Relaxed structures from a DFT study of the 180° domain wall on (11-20) in wurtzite Zn0.833Mg0.167O

They can include metastable forms and reference structures, such as a clean host or a free molecule. Learned potentials proposed many of the starting structures, and made any amorphous part.

The alloy with the wall at one place (Mg20O120Zn100), relaxed in r2SCAN+rVV10:
240
Lattice="10.3557 0 0 0 11.1958 0 0.0059 2.7932 24.3879" pbc="T T T"
O 2.802 3.088 0.86
Mg 4.796 3.088 0.861
O 7.916 3.072 0.853
Zn 9.953 3.104 0.868
O 0.175 4.944 0.855
Zn 2.204 4.93 0.87
O 5.356 4.938 0.858
Zn 7.387 4.936 0.861
O 2.783 8.675 0.858
Zn 4.813 8.7 0.872
O 7.928 8.682 0.866
Zn 9.97 8.693 0.861
O 0.178 10.541 0.86
Zn 2.209 10.518 0.863
Zn 7.384 10.539 0.884
O 5.351 10.555 0.866
Zn 4.762 5.884 2.45
O 2.759 0.286 2.47
Zn 4.735 0.283 2.476
Mg 9.948 0.297 2.452
O 5.367 2.139 2.464
Zn 7.339 2.126 2.465
O 0.192 2.153 2.46
Zn 2.162 2.164 2.453
O 2.785 5.878 2.473
O 7.967 5.882 2.465
Zn 9.942 5.884 2.457
O 0.191 7.75 2.467
Zn 2.167 7.741 2.453
O 5.374 7.746 2.475
Zn 7.351 7.748 2.478
O 7.986 11.473 2.481
O 2.784 3.075 4.083
Zn 4.759 3.072 4.082
O 7.963 3.075 4.077
Zn 9.938 3.092 4.078
Zn 2.172 4.94 4.094
O 5.373 4.941 4.071
Zn 7.346 4.938 4.074
O 0.196 4.955 4.083
O 2.751 8.672 4.091
Zn 4.726 8.683 4.076
O 7.976 8.688 4.087
Mg 9.939 8.665 4.091
O 0.164 10.538 4.066
Zn 2.141 10.544 4.088
O 5.376 10.539 4.08
Mg 7.339 10.539 4.078
O 0.195 2.148 5.692
Zn 2.17 2.144 5.701
O 5.373 2.143 5.697
Zn 7.35 2.144 5.697
O 2.78 5.88 5.705
Zn 4.756 5.862 5.686
O 7.96 5.88 5.688
Zn 9.935 5.887 5.705
O 0.21 7.746 5.696
Mg 2.172 7.738 5.716
O 5.345 7.745 5.697
Zn 7.322 7.739 5.671
O 2.774 11.469 5.702
Zn 4.751 11.471 5.694
O 7.958 11.475 5.684
Zn 9.936 11.476 5.694
O 2.783 3.074 7.318
Zn 4.764 3.083 7.311
O 7.965 3.085 7.306
Zn 9.939 3.08 7.309
O 0.194 4.946 7.317
Zn 2.171 4.941 7.322
Zn 7.34 4.946 7.298
O 5.367 4.953 7.318
O 2.806 8.675 7.311
Mg 4.773 8.69 7.315
O 7.939 8.676 7.301
Zn 9.916 8.666 7.306
O 0.186 10.537 7.312
Zn 2.162 10.533 7.331
O 5.367 10.547 7.315
Zn 7.342 10.556 7.301
O 0.189 2.144 8.929
Zn 2.162 2.143 8.94
O 5.364 2.156 8.935
Zn 7.338 2.163 8.918
O 2.803 5.88 8.931
Mg 4.773 5.884 8.938
O 7.946 5.88 8.925
Zn 9.923 5.879 8.929
O 0.194 7.742 8.923
Zn 2.171 7.747 8.925
O 5.361 7.749 8.924
Zn 7.334 7.752 8.929
O 2.806 11.48 8.929
Mg 4.774 11.492 8.915
O 7.946 11.482 8.928
Zn 9.921 11.476 8.923
O 2.797 3.082 10.548
Mg 4.768 3.086 10.549
Zn 9.919 3.087 10.534
O 0.19 4.948 10.544
Zn 2.163 4.948 10.542
Zn 7.324 4.945 10.54
O 2.783 8.678 10.548
Zn 4.765 8.694 10.545
O 7.968 8.677 10.539
Zn 9.941 8.678 10.537
O 0.199 10.544 10.532
Zn 2.173 10.546 10.537
Zn 7.34 10.535 10.548
O 5.366 10.562 10.536
O 7.944 3.078 10.55
O 5.351 4.954 10.555
O 0.176 2.15 12.16
Mg 7.353 2.133 12.162
Zn 2.151 2.155 12.162
O 5.393 2.163 12.161
O 2.809 5.88 12.158
Mg 4.777 5.893 12.178
O 7.949 5.879 12.161
Zn 9.923 5.879 12.161
O 0.197 7.738 12.154
Zn 2.171 7.735 12.167
O 5.375 7.75 12.156
Zn 7.348 7.755 12.161
O 2.784 11.486 12.159
Zn 4.765 11.501 12.165
O 7.967 11.48 12.15
Zn 9.94 11.464 12.154
Zn 2.207 4.92 13.745
Zn 4.802 8.714 13.746
Zn 7.4 10.518 13.743
O 2.801 3.077 13.76
Mg 4.8 3.077 13.78
O 7.917 3.068 13.769
Zn 9.956 3.105 13.769
O 0.18 4.947 13.763
O 5.348 4.933 13.764
Zn 7.382 4.927 13.776
O 2.772 8.683 13.769
O 7.938 8.668 13.771
Zn 9.972 8.688 13.751
O 0.165 10.537 13.763
Zn 2.2 10.532 13.754
O 5.369 10.559 13.768
Zn 2.816 2.112 15.479
O 4.854 2.128 15.486
Zn 7.992 2.138 15.498
O 10.018 2.145 15.474
Zn 0.229 5.899 15.486
O 2.255 5.874 15.469
Zn 5.403 5.882 15.475
O 7.436 5.883 15.482
Zn 2.834 7.716 15.483
O 4.872 7.75 15.465
Mg 7.998 7.731 15.485
O 9.992 7.739 15.48
Mg 0.219 11.491 15.468
O 2.213 11.474 15.484
Zn 5.437 11.479 15.505
O 7.476 11.462 15.476
Zn 0.262 3.082 17.071
O 2.238 3.072 17.079
Zn 5.432 3.079 17.088
O 7.409 3.077 17.097
Zn 2.847 4.936 17.076
O 4.819 4.942 17.081
Zn 8.027 4.938 17.075
O 10.004 4.944 17.085
Zn 0.271 8.665 17.078
O 2.245 8.674 17.075
Zn 5.452 8.684 17.083
O 7.426 8.676 17.09
Mg 2.853 10.531 17.058
O 4.813 10.543 17.091
Zn 8.055 10.535 17.106
O 10.033 10.54 17.084
Zn 2.856 2.147 18.703
O 4.829 2.142 18.705
Zn 0.266 5.874 18.704
O 2.24 5.867 18.7
Zn 5.443 5.88 18.69
O 7.418 5.874 18.698
Zn 2.86 7.731 18.686
O 4.836 7.746 18.703
Zn 8.033 7.743 18.719
O 10.011 7.741 18.703
Zn 0.297 11.468 18.712
O 2.273 11.462 18.688
Mg 5.441 11.483 18.692
O 7.405 11.466 18.707
Zn 8.041 13.323 18.7
O 10.016 13.332 18.694
Zn 0.265 3.072 20.311
O 2.238 3.07 20.318
Zn 5.447 3.088 20.308
O 7.422 3.069 20.314
Zn 2.854 4.933 20.319
O 4.829 4.949 20.311
Zn 8.034 4.934 20.307
O 10.007 4.937 20.316
Zn 0.297 8.683 20.303
O 2.271 8.665 20.321
Mg 5.444 8.655 20.327
O 7.409 8.682 20.323
Zn 2.884 10.539 20.312
O 4.862 10.527 20.301
Mg 8.043 10.538 20.308
O 10.007 10.538 20.314
Zn 0.267 5.862 21.939
O 2.24 5.872 21.935
Zn 5.444 5.877 21.938
O 7.419 5.875 21.921
Mg 2.843 7.727 21.947
O 4.803 7.735 21.928
Zn 8.049 7.735 21.929
O 10.03 7.737 21.922
Zn 0.279 11.464 21.936
O 2.251 11.462 21.933
Zn 5.456 11.476 21.92
O 7.431 11.458 21.924
Zn 2.857 13.33 21.934
O 4.829 13.334 21.922
Zn 8.028 13.321 21.933
O 10.007 13.327 21.925
Zn 0.225 3.08 23.526
O 2.258 3.07 23.536
Zn 5.406 3.087 23.521
O 7.436 3.065 23.538
Zn 2.823 4.915 23.526
O 4.858 4.937 23.539
Zn 7.99 4.916 23.516
O 10.018 4.933 23.542
Zn 0.229 8.702 23.53
O 2.257 8.675 23.538
Zn 5.415 8.668 23.525
O 7.447 8.674 23.531
Zn 2.844 10.513 23.533
O 4.884 10.538 23.541
Mg 7.985 10.533 23.546
O 9.983 10.537 23.528
